Relaxed structures: P213 FeSi(110) on P-43n Ag3PO4(110)

2 cells of FeSi(110) on 1 of Ag3PO4(110), with [1-10] along [001]; the film is strained by −3.8% and −3.8% in the plane and +3.0% along its normal. The learned potential PET-MAD placed the film on the substrate, for up to three pairs of terminations. DFT then relaxed up to 6 Å on each side of the interface, with the rest of the substrate held and the rest of the film rigid, and the same atoms of each slab alone.

The interface (36 Ag, 64 Fe, 48 O, 12 P and 64 Si atoms), relaxed in r2SCAN+rVV10:
224
Lattice="5.9819 0 0 0 8.4597 0 0 0 64" pbc="T T F"
Ag 5.541 6.856 6.753
O 4.981 4.511 7.039
O 1.556 8.362 6.971
Ag 3.026 3.537 7.415
Ag 5.742 1.019 7.53
O 3.6 1.22 7.753
O 0.921 3.062 7.936
O 3.572 7.17 7.982
P 2.695 8.443 8.003
P 5.959 4.258 8.204
O 0.85 5.512 8.46
O 2.064 0.127 9.44
Ag 3.128 5.499 9.411
O 5.114 3.979 9.498
Ag 5.921 7.225 9.531
Ag 4.878 1.975 10.239
Ag 1.935 2.198 10.214
O 2.109 4.237 11.164
O 5.065 8.457 11.183
Ag 2.924 7.513 11.379
Ag 5.949 5.133 11.451
P 0 0 12.449
O 0.893 1.264 12.449
O 3.885 2.966 12.449
P 2.991 4.23 12.449
O 3.885 5.494 12.449
O 0.893 7.196 12.449
Ag 2.991 1.058 13.506
Ag 0 3.172 13.506
O 5.088 0 13.713
O 2.097 4.23 13.713
Ag 1.496 6.345 14.564
Ag 4.486 6.345 14.564
O 2.097 0 15.415
O 5.088 4.23 15.415
Ag 0 1.058 15.621
Ag 2.991 3.172 15.621
P 2.991 0 16.679
O 3.885 1.264 16.679
O 0.893 2.966 16.679
P 0 4.23 16.679
O 0.893 5.494 16.679
O 3.885 7.196 16.679
Ag 2.991 5.287 17.736
Ag 0 7.402 17.736
O 2.097 0 17.942
O 5.088 4.23 17.942
Ag 1.496 2.115 18.794
Ag 4.486 2.115 18.794
O 5.088 0 19.645
O 2.097 4.23 19.645
Ag 0 5.287 19.851
Ag 2.991 7.402 19.851
P 0 0 20.909
O 0.893 1.264 20.909
O 3.885 2.966 20.909
P 2.991 4.23 20.909
O 3.885 5.494 20.909
O 0.893 7.196 20.909
Ag 2.991 1.058 21.966
Ag 0 3.172 21.966
O 5.088 0 22.172
O 2.097 4.23 22.172
Ag 1.496 6.345 23.024
Ag 4.486 6.345 23.024
O 2.097 0 23.875
O 5.088 4.23 23.875
Ag 0 1.058 24.081
Ag 2.991 3.172 24.081
P 2.991 0 25.139
O 3.885 1.264 25.139
O 0.893 2.966 25.139
P 0 4.23 25.139
O 0.893 5.494 25.139
O 3.885 7.196 25.139
Ag 2.983 5.2 26.173
Ag 5.977 7.248 26.312
O 2.102 0.013 26.41
O 5.089 4.262 26.4
Ag 1.329 2.148 27.216
Ag 4.215 2.229 27.224
O 5.155 0.16 27.956
O 1.833 4.352 28.214
Ag 2.981 7.349 28.196
Ag 5.823 5.145 28.651
P 5.962 0.178 29.253
O 3.65 2.971 29.32
P 2.87 4.292 29.349
O 3.775 5.528 29.3
O 0.823 1.473 29.377
O 0.866 7.404 29.406
O 4.888 0.222 30.411
O 2.042 4.336 30.711
Ag 2.598 1.458 30.908
Ag 5.871 2.917 30.963
Ag 0.378 6.376 31.431
Si 4.812 0.303 32.152
Si 4.772 4.622 32.334
Si 2.341 3.927 32.42
Si 2.341 8.065 32.691
Fe 4.061 2.48 32.864
Fe 4.069 6.717 32.922
Fe 1.889 1.727 33.48
Fe 1.894 5.878 33.57
Fe 0.383 3.687 33.662
Fe 0.31 7.956 33.674
Si 5.755 1.645 34.326
Fe 3.954 0.39 34.425
Si 5.768 5.884 34.369
Fe 3.975 4.612 34.47
Si 3.327 2.451 35.033
Si 3.335 6.673 35.065
Si 1.8 0.342 35.346
Si 1.814 4.56 35.386
Fe 1.166 2.493 35.999
Si 5.387 3.784 35.972
Fe 1.166 6.733 36.023
Si 5.385 8.029 35.953
Fe 4.822 1.59 36.716
Fe 4.827 5.82 36.721
Fe 3.313 3.699 36.897
Fe 3.312 7.939 36.889
Fe 0.987 0.397 37.59
Si 2.766 1.665 37.603
Fe 0.986 4.624 37.593
Si 2.768 5.896 37.605
Si 0.33 2.458 38.169
Si 0.33 6.688 38.169
Si 4.811 0.342 38.593
Si 4.811 4.572 38.593
Fe 4.152 2.512 39.187
Si 2.367 3.784 39.161
Fe 4.152 6.742 39.187
Si 2.367 8.013 39.161
Fe 1.823 1.583 39.906
Fe 1.823 5.813 39.906
Fe 0.32 3.697 40.062
Fe 0.32 7.927 40.062
Fe 3.974 0.398 40.776
Si 5.759 1.663 40.805
Fe 3.974 4.627 40.776
Si 5.759 5.893 40.805
Si 3.321 2.458 41.372
Si 3.321 6.688 41.372
Si 1.82 0.342 41.796
Si 1.82 4.572 41.796
Fe 1.161 2.512 42.391
Si 5.358 3.784 42.365
Fe 1.161 6.742 42.391
Si 5.358 8.013 42.365
Fe 4.814 1.583 43.109
Fe 4.814 5.813 43.109
Fe 3.311 3.697 43.265
Fe 3.311 7.927 43.265
Fe 0.984 0.398 43.98
Si 2.768 1.663 44.008
Fe 0.984 4.627 43.98
Si 2.768 5.893 44.008
Si 0.33 2.458 44.576
Si 0.33 6.688 44.576
Si 4.811 0.342 44.999
Si 4.811 4.572 44.999
Fe 4.152 2.512 45.594
Si 2.367 3.784 45.568
Fe 4.152 6.742 45.594
Si 2.367 8.013 45.568
Fe 1.823 1.583 46.312
Fe 1.823 5.813 46.312
Fe 0.32 3.697 46.468
Fe 0.32 7.927 46.468
Fe 3.974 0.398 47.183
Si 5.759 1.663 47.211
Fe 3.974 4.627 47.183
Si 5.759 5.893 47.211
Si 3.321 2.458 47.779
Si 3.321 6.688 47.779
Si 1.82 0.342 48.203
Si 1.82 4.572 48.203
Fe 1.161 2.512 48.797
Si 5.358 3.784 48.771
Fe 1.161 6.742 48.797
Si 5.358 8.013 48.771
Fe 4.814 1.583 49.516
Fe 4.814 5.813 49.516
Fe 3.311 3.697 49.672
Fe 3.311 7.927 49.672
Fe 0.984 0.398 50.386
Si 2.768 1.663 50.415
Fe 0.984 4.627 50.386
Si 2.768 5.893 50.415
Si 0.33 2.458 50.982
Si 0.33 6.688 50.982
Si 4.811 0.342 51.406
Si 4.811 4.572 51.406
Fe 4.155 2.508 51.998
Si 2.37 3.781 51.965
Fe 4.155 6.738 51.998
Si 2.37 8.011 51.965
Fe 1.828 1.591 52.691
Fe 1.828 5.821 52.691
Fe 0.317 3.703 52.866
Fe 0.317 7.933 52.866
Fe 3.97 0.379 53.571
Si 5.741 1.665 53.603
Fe 3.97 4.609 53.571
Si 5.741 5.895 53.603
Si 3.337 2.453 54.188
Si 3.337 6.682 54.188
Si 1.799 0.35 54.558
Si 1.799 4.58 54.558
Fe 1.18 2.516 55.115
Fe 1.18 6.746 55.115
Si 5.333 3.765 55.257
Si 5.333 7.995 55.257
Fe 4.826 1.601 55.854
Fe 4.826 5.831 55.854
Fe 3.243 3.749 56.034
Fe 3.243 7.978 56.034
Fe 0.96 0.366 56.706
Fe 0.96 4.596 56.706
Si 2.765 1.664 56.772
Si 2.765 5.894 56.772
Si 0.386 2.485 57.301
Si 0.386 6.715 57.301

The strained slab of P213 FeSi(110) alone (64 Fe and 64 Si atoms), relaxed in r2SCAN+rVV10:
128
Lattice="5.9819 0 0 0 8.4597 0 0 0 38.4" pbc="T T F"
Si 4.722 0.427 6.659
Si 4.722 4.657 6.659
Si 2.37 3.856 7.165
Si 2.37 8.086 7.165
Fe 4.138 2.536 7.28
Fe 4.138 6.766 7.28
Fe 1.86 1.697 7.956
Fe 1.86 5.927 7.956
Fe 0.318 3.767 8.112
Fe 0.318 7.997 8.112
Si 5.752 1.701 8.741
Si 5.752 5.931 8.741
Fe 3.952 0.449 8.882
Fe 3.952 4.679 8.882
Si 3.325 2.516 9.426
Si 3.325 6.746 9.426
Si 1.799 0.389 9.794
Si 1.799 4.619 9.794
Fe 1.151 2.551 10.418
Si 5.373 3.844 10.382
Fe 1.151 6.781 10.418
Si 5.373 8.073 10.382
Fe 4.808 1.645 11.131
Fe 4.808 5.875 11.131
Fe 3.3 3.756 11.302
Fe 3.3 7.986 11.302
Fe 0.973 0.449 12.006
Si 2.753 1.719 12.016
Fe 0.973 4.679 12.006
Si 2.753 5.949 12.016
Si 0.316 2.511 12.582
Si 0.316 6.741 12.582
Si 4.797 0.396 13.005
Si 4.797 4.625 13.005
Fe 4.138 2.565 13.6
Si 2.353 3.837 13.574
Fe 4.138 6.795 13.6
Si 2.353 8.066 13.574
Fe 1.809 1.637 14.319
Fe 1.809 5.866 14.319
Fe 0.306 3.751 14.475
Fe 0.306 7.98 14.475
Fe 3.961 0.451 15.189
Si 5.745 1.716 15.217
Fe 3.961 4.681 15.189
Si 5.745 5.946 15.217
Si 3.307 2.511 15.785
Si 3.307 6.741 15.785
Si 1.806 0.396 16.209
Si 1.806 4.625 16.209
Fe 1.147 2.565 16.803
Si 5.344 3.837 16.777
Fe 1.147 6.795 16.803
Si 5.344 8.066 16.777
Fe 4.8 1.637 17.522
Fe 4.8 5.866 17.522
Fe 3.297 3.751 17.678
Fe 3.297 7.98 17.678
Fe 0.97 0.451 18.392
Si 2.754 1.716 18.421
Fe 0.97 4.681 18.392
Si 2.754 5.946 18.421
Si 0.316 2.511 18.988
Si 0.316 6.741 18.988
Si 4.797 0.396 19.412
Si 4.797 4.625 19.412
Fe 4.138 2.565 20.006
Si 2.353 3.837 19.981
Fe 4.138 6.795 20.006
Si 2.353 8.066 19.981
Fe 1.809 1.637 20.725
Fe 1.809 5.866 20.725
Fe 0.306 3.751 20.881
Fe 0.306 7.98 20.881
Fe 3.961 0.451 21.596
Si 5.745 1.716 21.624
Fe 3.961 4.681 21.596
Si 5.745 5.946 21.624
Si 3.307 2.511 22.192
Si 3.307 6.741 22.192
Si 1.806 0.396 22.615
Si 1.806 4.625 22.615
Fe 1.147 2.565 23.21
Si 5.344 3.837 23.184
Fe 1.147 6.795 23.21
Si 5.344 8.066 23.184
Fe 4.8 1.637 23.928
Fe 4.8 5.866 23.928
Fe 3.297 3.751 24.084
Fe 3.297 7.98 24.084
Fe 0.97 0.451 24.799
Si 2.754 1.716 24.827
Fe 0.97 4.681 24.799
Si 2.754 5.946 24.827
Si 0.316 2.511 25.395
Si 0.316 6.741 25.395
Si 4.797 0.396 25.819
Si 4.797 4.625 25.819
Fe 4.141 2.561 26.411
Si 2.356 3.834 26.378
Fe 4.141 6.791 26.411
Si 2.356 8.064 26.378
Fe 1.814 1.644 27.103
Fe 1.814 5.874 27.103
Fe 0.303 3.756 27.279
Fe 0.303 7.986 27.279
Fe 3.956 0.432 27.984
Si 5.727 1.719 28.016
Fe 3.956 4.662 27.984
Si 5.727 5.948 28.016
Si 3.323 2.506 28.601
Si 3.323 6.736 28.601
Si 1.785 0.403 28.97
Si 1.785 4.633 28.97
Fe 1.166 2.569 29.528
Fe 1.166 6.799 29.528
Si 5.319 3.818 29.67
Si 5.319 8.048 29.67
Fe 4.812 1.654 30.267
Fe 4.812 5.884 30.267
Fe 3.229 3.802 30.447
Fe 3.229 8.031 30.447
Fe 0.946 0.419 31.119
Fe 0.946 4.649 31.119
Si 2.751 1.717 31.184
Si 2.751 5.947 31.184
Si 0.372 2.538 31.714
Si 0.372 6.768 31.714
